Relaxed structures from a DFT study of NH2N adsorbed on W(110)

They can include metastable forms and reference structures, such as a clean host or a free molecule. Learned potentials proposed many of the starting structures, and made any amorphous part.

A slab (H2N2W64), relaxed in rev-vdW-DF2 with the first 32 atoms held:
68
Lattice="10.9878 0 0 -3.6626 10.3594 0 0 0 22.5" pbc="T T F"
W 0 0 6
W 2.747 0 6
W 5.494 0 6
W 8.241 0 6
W -0.916 2.59 6
W 1.831 2.59 6
W 4.578 2.59 6
W 7.325 2.59 6
W -1.831 5.18 6
W 0.916 5.18 6
W 3.663 5.18 6
W 6.41 5.18 6
W -2.747 7.769 6
W 0 7.769 6
W 2.747 7.769 6
W 5.494 7.769 6
W 0.916 1.295 8.243
W 3.663 1.295 8.243
W 6.41 1.295 8.243
W 9.156 1.295 8.243
W 0 3.885 8.243
W 2.747 3.885 8.243
W 5.494 3.885 8.243
W 8.241 3.885 8.243
W -0.916 6.475 8.243
W 1.831 6.475 8.243
W 4.578 6.475 8.243
W 7.325 6.475 8.243
W -1.831 9.064 8.243
W 0.916 9.064 8.243
W 3.663 9.064 8.243
W 6.41 9.064 8.243
W 5.487 0.001 10.491
W -0.913 2.591 10.484
W 1.843 2.585 10.501
W 4.582 2.592 10.5
W 7.325 2.598 10.492
W -1.83 5.179 10.488
W 0.912 5.181 10.48
W 3.67 5.178 10.501
W 6.427 5.181 10.471
W -2.744 7.772 10.495
W 0.002 7.768 10.489
W 2.745 7.768 10.482
W 5.493 7.766 10.493
W -3.661 10.358 10.488
W -0.912 10.352 10.482
W 4.581 10.357 10.482
W 6.49 1.246 12.637
W 0.91 1.288 12.644
W 4.578 6.488 12.637
W 3.685 1.284 12.743
W 9.176 1.289 12.662
W 5.505 3.835 12.739
W -0.005 3.883 12.66
W 2.656 3.94 12.694
W 8.219 3.873 12.665
W -0.92 6.469 12.656
W 1.829 6.484 12.661
W 7.321 6.456 12.655
W -1.823 9.059 12.654
W 0.925 9.064 12.653
W 3.667 9.059 12.665
W 6.421 9.057 12.655
N 4.035 3.147 13.988
N 3.871 2.018 14.844
H 4.719 1.814 15.387
H 3.037 2.109 15.435

A slab (H2N2W64), relaxed in rev-vdW-DF2 with the first 32 atoms held:
68
Lattice="10.9878 0 0 -3.6626 10.3594 0 0 0 22.5" pbc="T T F"
W 0 0 6
W 2.747 0 6
W 5.494 0 6
W 8.241 0 6
W -0.916 2.59 6
W 1.831 2.59 6
W 4.578 2.59 6
W 7.325 2.59 6
W -1.831 5.18 6
W 0.916 5.18 6
W 3.663 5.18 6
W 6.41 5.18 6
W -2.747 7.769 6
W 0 7.769 6
W 2.747 7.769 6
W 5.494 7.769 6
W 0.916 1.295 8.243
W 3.663 1.295 8.243
W 6.41 1.295 8.243
W 9.156 1.295 8.243
W 0 3.885 8.243
W 2.747 3.885 8.243
W 5.494 3.885 8.243
W 8.241 3.885 8.243
W -0.916 6.475 8.243
W 1.831 6.475 8.243
W 4.578 6.475 8.243
W 7.325 6.475 8.243
W -1.831 9.064 8.243
W 0.916 9.064 8.243
W 3.663 9.064 8.243
W 6.41 9.064 8.243
W 0.002 0.001 10.488
W 2.743 0.005 10.488
W 5.492 0.002 10.491
W 1.824 2.596 10.489
W 4.572 2.592 10.488
W 7.306 2.581 10.465
W 10.058 2.59 10.488
W -1.823 5.174 10.502
W 0.912 5.193 10.488
W 3.662 5.178 10.488
W 6.413 5.175 10.496
W -2.741 7.769 10.496
W 0.002 7.79 10.465
W 2.748 7.771 10.489
W 5.495 7.769 10.492
W 4.577 10.358 10.489
W 6.409 1.314 12.648
W 9.147 1.293 12.645
W 1.831 6.484 12.645
W 0.897 9.059 12.648
W 0.915 1.28 12.652
W 3.66 1.297 12.659
W 0.054 3.847 12.705
W 2.76 3.89 12.652
W 5.499 3.894 12.665
W 8.219 3.881 12.702
W -0.919 6.497 12.703
W 4.572 6.48 12.668
W 7.255 6.525 12.662
W -1.838 9.056 12.665
W 3.655 9.07 12.659
W 6.402 9.069 12.668
N -1.409 4.88 13.963
N -0.482 4.223 14.841
H -0.928 3.486 15.398
H 0.054 4.888 15.411
